Relaxed structures: Cmcm InBr(110) on Pnma La2TiO5(100)

3 cells of InBr(110) on 2 of La2TiO5(100), with [1-12] along [010]; the film is strained by +2.0% and −1.4% in the plane and −0.1% along its normal. The learned potential PET-MAD placed the film on the substrate, for up to three pairs of terminations. DFT then relaxed up to 6 Å on each side of the interface, with the rest of the substrate held and the rest of the film rigid, and the same atoms of each slab alone.

The interface (36 Br, 36 In, 32 La, 80 O and 16 Ti atoms), relaxed in r2SCAN+rVV10:
200
Lattice="7.8388 0 0 0 11.378 0 0 0 60.48" pbc="T T F"
O 1.032 2.656 7.03
O 4.952 2.656 7.03
O 2.152 6.862 7.032
O 6.072 6.862 7.032
La 1.006 8.632 7.733
La 4.925 8.632 7.733
La 1.021 4.947 7.883
La 4.94 4.947 7.883
Ti 1.013 1.663 8.447
Ti 4.933 1.663 8.447
O 1.003 11.027 8.65
O 4.923 11.027 8.65
O 2.96 1.522 9.033
O 6.88 1.522 9.033
O 2.921 8.739 9.033
O 6.84 8.739 9.033
O 2.931 5.195 9.277
O 6.851 5.195 9.277
O 0.916 7.019 9.495
O 4.835 7.019 9.495
O 0.998 3.172 9.595
O 4.918 3.172 9.595
Ti 2.892 6.992 9.869
Ti 6.811 6.992 9.869
La 2.953 10.841 10.281
La 6.873 10.841 10.281
La 2.953 3.267 10.884
La 6.872 3.267 10.884
O 2.911 7.204 11.614
O 6.83 7.204 11.614
O 0.986 10.202 11.744
O 4.906 10.202 11.744
O 2.939 1.163 11.998
O 6.859 1.163 11.998
O 0.98 3.755 12.314
O 4.899 3.755 12.314
La 0.98 8.131 12.959
La 4.899 8.131 12.959
La 0.98 0.696 13.4
La 4.899 0.696 13.4
Ti 0.98 4.234 14.033
Ti 4.899 4.234 14.033
O 2.939 8.293 14.315
O 6.859 8.293 14.315
O 0.98 6.08 14.401
O 4.899 6.08 14.401
O 2.939 4.272 14.52
O 6.859 4.272 14.52
O 0.98 9.961 14.79
O 4.899 9.961 14.79
O 2.939 0.391 14.909
O 6.859 0.391 14.909
O 0.98 2.604 14.995
O 4.899 2.604 14.995
Ti 2.939 9.923 15.277
Ti 6.859 9.923 15.277
La 2.939 6.385 15.91
La 6.859 6.385 15.91
La 2.939 2.442 16.351
La 6.859 2.442 16.351
O 2.939 9.444 16.996
O 6.859 9.444 16.996
O 0.98 6.853 17.312
O 4.899 6.853 17.312
O 2.939 4.526 17.496
O 6.859 4.526 17.496
O 0.98 1.934 17.812
O 4.899 1.934 17.812
La 0.98 8.936 18.456
La 4.899 8.936 18.456
La 0.98 4.993 18.898
La 4.899 4.993 18.898
Ti 0.98 1.455 19.531
Ti 4.899 1.455 19.531
O 2.939 8.774 19.812
O 6.859 8.774 19.812
O 0.98 10.988 19.899
O 4.899 10.988 19.899
O 2.939 1.417 20.018
O 6.859 1.417 20.018
O 0.98 7.106 20.288
O 4.899 7.106 20.288
O 2.939 5.298 20.407
O 6.859 5.298 20.407
O 0.98 3.085 20.493
O 4.899 3.085 20.493
Ti 2.939 7.144 20.775
Ti 6.859 7.144 20.775
La 2.939 10.682 21.408
La 6.859 10.682 21.408
La 2.939 3.247 21.849
La 6.859 3.247 21.849
O 2.939 7.623 22.493
O 6.859 7.623 22.493
O 0.975 10.225 22.754
O 4.9 10.192 22.813
O 2.952 1.17 22.995
O 6.838 1.186 22.987
O 1.016 3.788 23.392
O 4.856 3.897 23.405
La 0.971 8.136 23.9
La 4.9 8.112 23.956
La 4.896 0.625 24.442
La 0.967 0.676 24.396
Ti 0.981 4.252 25.11
Ti 4.907 4.272 25.143
O 6.861 8.255 25.237
O 2.927 8.249 25.256
O 0.976 6.107 25.448
O 6.866 4.274 25.545
O 4.9 6.098 25.607
O 0.987 9.947 25.621
O 2.919 4.302 25.76
O 4.883 9.891 25.791
O 6.86 0.349 25.878
O 2.925 0.385 25.935
O 0.976 2.582 26.045
O 4.887 2.584 26.046
Ti 6.857 9.833 26.262
Ti 2.861 9.852 26.277
La 2.868 6.571 26.928
La 6.928 6.483 26.995
La 2.923 2.307 27.321
La 6.857 2.376 27.32
O 7.12 9.034 27.796
O 2.599 9.063 27.811
O 1.024 6.628 28.314
O 6.782 4.457 28.494
Br 0.947 0.597 28.918
Br 4.914 0.649 28.985
Br 4.87 7.179 29.289
In 0.93 8.749 29.279
In 4.818 4.378 29.522
In 0.939 4.681 29.466
In 6.138 10.055 31.197
In 2.718 2.196 31.446
In 0.878 6.739 31.575
Br 5.773 4.318 32.047
Br 0.472 0.415 32.527
Br 3.156 7.99 32.513
Br 4.517 0.529 33.501
Br 7.16 8.038 33.539
Br 1.931 4.328 33.61
In 6.799 2.166 34.634
In 4.186 5.958 34.634
In 1.573 9.751 34.634
In 2.196 1.662 35.508
In 7.422 5.455 35.508
In 4.809 9.248 35.508
Br 4.453 3.317 36.54
Br 1.84 7.11 36.54
Br 7.066 10.903 36.54
Br 0.685 3.399 37.813
Br 5.911 7.192 37.813
Br 3.298 10.984 37.813
In 5.551 1.26 38.851
In 2.938 5.052 38.851
In 0.325 8.845 38.851
In 0.947 0.756 39.724
In 6.173 4.549 39.724
In 3.56 8.342 39.724
Br 3.204 2.411 40.757
Br 0.591 6.204 40.757
Br 5.817 9.997 40.757
Br 7.275 2.493 42.029
Br 4.662 6.286 42.029
Br 2.05 10.078 42.029
In 4.302 0.354 43.067
In 1.689 4.146 43.067
In 6.915 7.939 43.067
In 4.925 3.643 43.94
In 2.312 7.436 43.94
In 7.538 11.228 43.94
Br 1.956 1.505 44.973
Br 7.182 5.298 44.973
Br 4.569 9.091 44.973
Br 6.027 1.587 46.246
Br 3.414 5.38 46.246
Br 0.801 9.172 46.246
In 0.441 3.24 47.284
In 5.667 7.033 47.284
In 3.054 10.825 47.284
In 3.676 2.737 48.157
In 1.063 6.53 48.157
In 6.289 10.322 48.157
Br 0.689 0.585 49.215
Br 5.915 4.378 49.215
Br 3.302 8.171 49.215
Br 4.669 0.634 50.491
Br 2.056 4.427 50.491
Br 7.282 8.219 50.491
In 6.897 2.265 51.763
In 4.284 6.058 51.763
In 1.671 9.85 51.763
In 2.439 1.866 52.268
In 7.665 5.659 52.268
In 5.052 9.452 52.268
Br 4.564 3.437 53.401
Br 1.951 7.229 53.401
Br 7.177 11.022 53.401

The strained slab of Cmcm InBr(110) alone (36 Br and 36 In atoms), relaxed in r2SCAN+rVV10:
72
Lattice="7.8388 0 0 0 11.378 0 0 0 38.4" pbc="T T F"
Br 5.925 1.544 7.254
Br 3.312 5.335 7.251
Br 0.703 9.131 7.253
In 0.204 3.1 8.401
In 5.43 6.89 8.395
In 2.82 10.686 8.399
In 3.569 2.672 8.82
In 0.955 6.465 8.821
In 6.181 10.255 8.82
Br 0.528 0.493 10.137
Br 5.753 4.288 10.138
Br 3.143 8.08 10.136
Br 4.545 0.583 11.343
Br 1.933 4.375 11.344
Br 7.158 8.167 11.344
In 6.773 2.201 12.431
In 4.16 5.993 12.431
In 1.547 9.786 12.431
In 2.169 1.698 13.305
In 7.395 5.49 13.305
In 4.782 9.283 13.305
Br 4.426 3.353 14.338
Br 1.813 7.145 14.338
Br 7.039 10.938 14.338
Br 0.659 3.434 15.61
Br 5.884 7.227 15.61
Br 3.271 11.019 15.61
In 5.524 1.295 16.648
In 2.911 5.087 16.648
In 0.298 8.88 16.648
In 0.921 0.791 17.521
In 6.147 4.584 17.521
In 3.534 8.377 17.521
Br 3.178 2.446 18.554
Br 0.565 6.239 18.554
Br 5.791 10.032 18.554
Br 7.249 2.528 19.827
Br 4.636 6.321 19.827
Br 2.023 10.113 19.827
In 4.276 0.389 20.864
In 1.663 4.181 20.864
In 6.889 7.974 20.864
In 4.898 3.678 21.738
In 2.285 7.471 21.738
In 7.511 11.263 21.738
Br 1.929 1.54 22.771
Br 7.155 5.333 22.771
Br 4.542 9.126 22.771
Br 6 1.622 24.043
Br 3.388 5.415 24.043
Br 0.775 9.207 24.043
In 0.414 3.275 25.081
In 5.64 7.068 25.081
In 3.027 10.861 25.081
In 3.65 2.772 25.954
In 1.037 6.565 25.954
In 6.263 10.357 25.954
Br 0.662 0.62 27.012
Br 5.888 4.413 27.012
Br 3.275 8.206 27.012
Br 4.642 0.669 28.288
Br 2.029 4.462 28.288
Br 7.255 8.254 28.288
In 6.871 2.3 29.56
In 4.258 6.093 29.56
In 1.645 9.885 29.56
In 2.413 1.901 30.065
In 7.639 5.694 30.065
In 5.026 9.487 30.065
Br 4.538 3.472 31.198
Br 1.925 7.264 31.198
Br 7.151 11.057 31.198

The interface (36 Br, 36 In, 32 La, 80 O and 16 Ti atoms), relaxed in r2SCAN+rVV10:
200
Lattice="7.8388 0 0 0 11.378 0 0 0 60.48" pbc="T T F"
O 1.032 2.656 7.046
O 4.952 2.656 7.046
O 2.152 6.862 7.048
O 6.072 6.862 7.048
La 1.006 8.632 7.749
La 4.925 8.632 7.749
La 1.021 4.947 7.899
La 4.94 4.947 7.899
Ti 1.013 1.663 8.463
Ti 4.933 1.663 8.463
O 1.003 11.027 8.666
O 4.923 11.027 8.666
O 2.96 1.522 9.049
O 6.88 1.522 9.049
O 2.921 8.739 9.049
O 6.84 8.739 9.049
O 2.931 5.195 9.293
O 6.851 5.195 9.293
O 0.916 7.019 9.51
O 4.835 7.019 9.51
O 0.998 3.172 9.61
O 4.918 3.172 9.61
Ti 2.892 6.992 9.884
Ti 6.811 6.992 9.884
La 2.953 10.841 10.297
La 6.873 10.841 10.297
La 2.953 3.267 10.9
La 6.872 3.267 10.9
O 2.911 7.204 11.63
O 6.83 7.204 11.63
O 0.986 10.202 11.76
O 4.906 10.202 11.76
O 2.939 1.163 12.014
O 6.859 1.163 12.014
O 0.98 3.755 12.33
O 4.899 3.755 12.33
La 0.98 8.131 12.974
La 4.899 8.131 12.974
La 0.98 0.696 13.416
La 4.899 0.696 13.416
Ti 0.98 4.234 14.049
Ti 4.899 4.234 14.049
O 2.939 8.293 14.33
O 6.859 8.293 14.33
O 0.98 6.08 14.417
O 4.899 6.08 14.417
O 2.939 4.272 14.536
O 6.859 4.272 14.536
O 0.98 9.961 14.806
O 4.899 9.961 14.806
O 2.939 0.391 14.925
O 6.859 0.391 14.925
O 0.98 2.604 15.011
O 4.899 2.604 15.011
Ti 2.939 9.923 15.292
Ti 6.859 9.923 15.292
La 2.939 6.385 15.926
La 6.859 6.385 15.926
La 2.939 2.442 16.367
La 6.859 2.442 16.367
O 2.939 9.444 17.011
O 6.859 9.444 17.011
O 0.98 6.853 17.328
O 4.899 6.853 17.328
O 2.939 4.526 17.512
O 6.859 4.526 17.512
O 0.98 1.934 17.828
O 4.899 1.934 17.828
La 0.98 8.936 18.472
La 4.899 8.936 18.472
La 0.98 4.993 18.913
La 4.899 4.993 18.913
Ti 0.98 1.455 19.547
Ti 4.899 1.455 19.547
O 2.939 8.774 19.828
O 6.859 8.774 19.828
O 0.98 10.988 19.915
O 4.899 10.988 19.915
O 2.939 1.417 20.034
O 6.859 1.417 20.034
O 0.98 7.106 20.304
O 4.899 7.106 20.304
O 2.939 5.298 20.423
O 6.859 5.298 20.423
O 0.98 3.085 20.509
O 4.899 3.085 20.509
Ti 2.939 7.144 20.79
Ti 6.859 7.144 20.79
La 2.939 10.682 21.424
La 6.859 10.682 21.424
La 2.939 3.247 21.865
La 6.859 3.247 21.865
O 2.939 7.623 22.509
O 6.859 7.623 22.509
O 0.977 10.217 22.841
O 4.902 10.232 22.799
O 2.934 1.166 22.954
O 6.865 1.171 22.953
O 4.882 3.54 23.43
O 0.993 3.583 23.422
La 0.985 8.192 24.038
La 4.899 8.185 23.993
La 4.905 0.792 24.348
La 0.978 0.76 24.383
Ti 0.955 4.143 25.11
Ti 4.91 4.16 25.109
O 6.847 4.272 25.361
O 2.951 8.283 25.416
O 6.853 8.267 25.394
O 2.937 4.183 25.482
O 0.991 6.025 25.53
O 4.876 6.005 25.575
O 4.89 10.047 25.591
O 2.964 0.515 25.828
O 6.836 0.522 25.83
O 0.999 10.051 25.763
O 0.912 2.588 26.161
Ti 3.005 10.047 26.231
Ti 6.835 10.046 26.208
O 4.944 2.701 26.297
La 6.873 6.247 26.859
La 2.914 6.27 26.901
La 2.9 2.479 27.414
La 6.86 2.326 27.602
O 6.571 9.898 27.884
O 3.234 9.88 27.957
O 7.3 4.451 28.249
O 2.446 4.525 28.3
In 4.954 8.598 28.719
Br 0.946 7.715 28.756
In 1.279 10.753 29.073
Br 4.625 1.564 29.675
In 0.917 4.89 29.869
Br 0.314 2.025 30.781
Br 6.388 9.551 30.834
Br 5.373 5.755 31.269
Br 2.672 9.749 31.393
In 7.791 7.141 32.267
In 2.357 3.768 32.395
In 4.986 11.372 32.672
In 5.602 3.249 32.956
In 3.215 6.959 33.158
In 0.407 10.707 33.433
Br 0.141 4.65 34.207
Br 2.557 1.119 34.394
Br 5.288 8.586 34.357
Br 6.724 1.146 35.585
Br 4.111 4.939 35.585
Br 1.498 8.731 35.585
In 1.138 2.799 36.623
In 6.364 6.592 36.623
In 3.751 10.385 36.623
In 4.373 2.296 37.496
In 1.76 6.089 37.496
In 6.986 9.881 37.496
Br 1.405 0.159 38.529
Br 6.63 3.951 38.529
Br 4.017 7.744 38.529
Br 5.476 0.24 39.801
Br 2.863 4.033 39.801
Br 0.25 7.825 39.801
In 7.728 1.893 40.839
In 5.115 5.686 40.839
In 2.502 9.479 40.839
In 3.125 1.39 41.713
In 0.512 5.183 41.713
In 5.738 8.975 41.713
Br 5.382 3.045 42.746
Br 2.769 6.838 42.746
Br 0.156 10.63 42.746
Br 1.614 3.127 44.018
Br 6.84 6.919 44.018
Br 4.227 10.712 44.018
In 6.48 0.987 45.056
In 3.867 4.78 45.056
In 1.254 8.572 45.056
In 1.877 0.484 45.929
In 7.102 4.277 45.929
In 4.489 8.069 45.929
Br 4.133 2.139 46.962
Br 1.521 5.932 46.962
Br 6.746 9.724 46.962
Br 0.366 2.221 48.234
Br 5.592 6.013 48.234
Br 2.979 9.806 48.234
In 5.231 0.101 49.156
In 2.619 3.894 49.156
In 0.006 7.687 49.156
In 5.757 3.29 50.394
In 3.144 7.083 50.394
In 0.531 10.876 50.394
Br 2.904 1.229 51.338
Br 0.291 5.022 51.338
Br 5.517 8.815 51.338
Br 6.92 1.318 52.5
Br 4.307 5.111 52.5
Br 1.694 8.903 52.5
In 1.351 2.962 53.388
In 6.577 6.755 53.388
In 3.964 10.547 53.388

The strained slab of Cmcm InBr(110) alone (36 Br and 36 In atoms), relaxed in r2SCAN+rVV10:
72
Lattice="7.8388 0 0 0 11.378 0 0 0 38.4" pbc="T T F"
In 1.615 0.298 7.156
In 6.841 4.091 7.156
In 4.229 7.883 7.156
Br 3.91 1.935 8.006
Br 1.297 5.727 8.006
Br 6.523 9.52 8.006
Br 0.106 2.049 9.167
Br 5.332 5.841 9.167
Br 2.719 9.634 9.167
In 2.477 3.766 10.107
In 7.703 7.559 10.107
In 5.09 11.352 10.107
In 5.596 3.166 11.317
In 2.983 6.958 11.317
In 0.37 10.751 11.317
Br 2.629 1.014 12.235
Br 0.016 4.807 12.235
Br 5.242 8.6 12.235
Br 6.698 1.138 13.502
Br 4.085 4.931 13.502
Br 1.472 8.724 13.502
In 1.112 2.792 14.539
In 6.338 6.584 14.539
In 3.725 10.377 14.539
In 4.348 2.288 15.413
In 1.735 6.081 15.413
In 6.96 9.873 15.413
Br 1.379 0.151 16.446
Br 6.604 3.943 16.446
Br 3.992 7.736 16.446
Br 5.45 0.232 17.718
Br 2.837 4.025 17.718
Br 0.224 7.817 17.718
In 7.702 1.885 18.756
In 5.09 5.678 18.756
In 2.477 9.471 18.756
In 3.099 1.382 19.629
In 0.486 5.175 19.629
In 5.712 8.967 19.629
Br 5.356 3.037 20.662
Br 2.743 6.83 20.662
Br 0.13 10.623 20.662
Br 1.588 3.119 21.935
Br 6.814 6.912 21.935
Br 4.201 10.704 21.935
In 6.454 0.979 22.972
In 3.841 4.772 22.972
In 1.228 8.565 22.972
In 1.851 0.476 23.846
In 7.077 4.269 23.846
In 4.464 8.061 23.846
Br 4.108 2.131 24.879
Br 1.495 5.924 24.879
Br 6.721 9.716 24.879
Br 0.34 2.213 26.151
Br 5.566 6.005 26.151
Br 2.953 9.798 26.151
In 5.206 0.093 27.073
In 2.593 3.886 27.073
In 7.819 7.679 27.073
In 5.731 3.283 28.311
In 3.118 7.075 28.311
In 0.505 10.868 28.311
Br 2.878 1.221 29.255
Br 0.265 5.014 29.255
Br 5.491 8.807 29.255
Br 6.894 1.31 30.417
Br 4.281 5.103 30.417
Br 1.669 8.896 30.417
In 1.325 2.954 31.304
In 6.551 6.747 31.304
In 3.938 10.539 31.304
